Relaxed structures from a DFT study of the aqueous cleavage of the Si-O bond of Si(OH)3-OSi(OH)3 (a cluster model of SiO2) by water; 3 further explicit waters

They can include metastable forms and fragments. Learned potentials proposed many of the starting structures.

The reactants' complex (14 H, 11 O and 2 Si atoms, singlet), relaxed in B3LYP-D4 in a continuum of water:
27
pbc="F F F"
O -0.604 -2.434 0.232
Si 0.255 -1.544 1.292
O -0.665 -0.429 2.051
O 0.835 -2.494 2.488
O 1.504 -0.817 0.525
Si 1.949 0.248 -0.623
O 3.519 0.577 -0.315
O 0.988 1.576 -0.536
O 1.816 -0.378 -2.12
O 0.323 2.176 1.98
O -1.588 1.143 -1.481
O -2.866 0.335 0.803
O -0.746 -1.326 -2.248
H -0.708 -2.098 -0.695
H -1.53 -0.159 1.618
H 1.516 -3.149 2.273
H 3.982 1.224 -0.868
H 0.788 1.91 0.384
H 0.935 -0.763 -2.347
H 0.004 1.267 2.188
H 1.072 2.326 2.577
H -0.685 1.429 -1.203
H -1.923 1.838 -2.068
H -3.291 1.085 1.247
H -2.491 0.705 -0.033
H -1.17 -1.78 -2.992
H -1.221 -0.466 -2.128

The products' complex (14 H, 11 O and 2 Si atoms, singlet), relaxed in B3LYP-D4 in a continuum of water:
27
pbc="F F F"
O 2.282 -2.502 2.016
Si 1.435 -1.624 0.92
O 0.562 -2.764 0.155
O 2.489 -0.811 -0.019
O 0.397 -0.569 1.64
Si -2.012 1.023 -0.367
O -2.137 -0.155 0.76
O -3.502 1.341 -0.962
O -1.387 2.409 0.227
O 1.601 1.194 -1.545
O -1.072 0.539 -1.619
O -0.918 -2.121 -2.056
O 0.904 2.085 1.731
H 2.883 -2.032 2.613
H 0.027 -2.526 -0.639
H 2.167 -0.049 -0.576
H -1.278 -0.423 1.17
H -4.187 1.663 -0.357
H -0.557 2.359 0.759
H 0.629 1.032 -1.607
H 1.684 2.052 -1.103
H -1.05 -0.428 -1.838
H 0.677 0.375 1.749
H -0.494 -2.381 -2.89
H -1.784 -2.562 -2.062
H 1.73 2.362 1.301
H 0.91 2.515 2.601

An intermediate (14 H, 11 O and 2 Si atoms, singlet), relaxed in B3LYP-D4 in a continuum of water:
27
pbc="F F F"
O 0.088 -3.474 -0.266
Si 0.703 -1.982 -0.545
O 1.459 -1.923 -1.991
O 1.734 -1.719 0.721
O -0.394 -0.805 -0.462
Si -0.865 0.598 -1.267
O -2.243 0.566 -2.243
O 0.1 1.983 -1.038
O 0.108 0.205 -2.721
O -1.809 1.043 0.167
O -1.365 0.101 2.553
O 1.146 0.153 2.476
O 1.5 2.337 1.22
H -0.395 -3.915 -0.981
H 1.099 -1.126 -2.484
H 2.377 -2.4 0.973
H -3.058 0.723 -1.746
H 0.729 2.101 -1.765
H -0.441 0.02 -3.495
H -2.102 1.965 0.184
H -1.575 0.441 1.623
H 0.1 0.083 2.559
H -1.723 -0.799 2.595
H 1.135 3.092 1.707
H 1.426 -0.575 1.843
H 1.32 1.053 1.991
H 0.946 2.253 0.395

An intermediate (14 H, 11 O and 2 Si atoms, singlet), relaxed in B3LYP-D4 in a continuum of water:
27
pbc="F F F"
O 1.427 0.386 2.036
Si 0.076 1.169 1.599
O -1.028 1.173 2.799
O 0.476 2.711 1.24
O -0.576 0.464 0.237
Si -1.434 -1.318 -0.016
O -2.092 -2.88 -0.261
O -1.447 -1.309 1.656
O -2.59 -0.422 -0.814
O 2.426 -0.713 -0.204
O 2.536 1.51 -1.822
O -0.011 -1.685 -0.822
O -0.15 1.73 -1.928
H 1.931 -0.051 1.3
H -1.491 0.314 2.85
H -0.224 3.345 1.026
H -2.981 -3.032 0.089
H -1.713 -2.148 2.059
H -3.246 -0.969 -1.269
H 1.577 -1.149 -0.478
H 0.844 1.693 -1.982
H 2.91 2.241 -1.307
H 2.597 0.72 -1.232
H 3.105 -1.405 -0.212
H -0.004 -2.585 -1.184
H -0.444 0.965 -0.656
H -0.474 1.246 -2.704
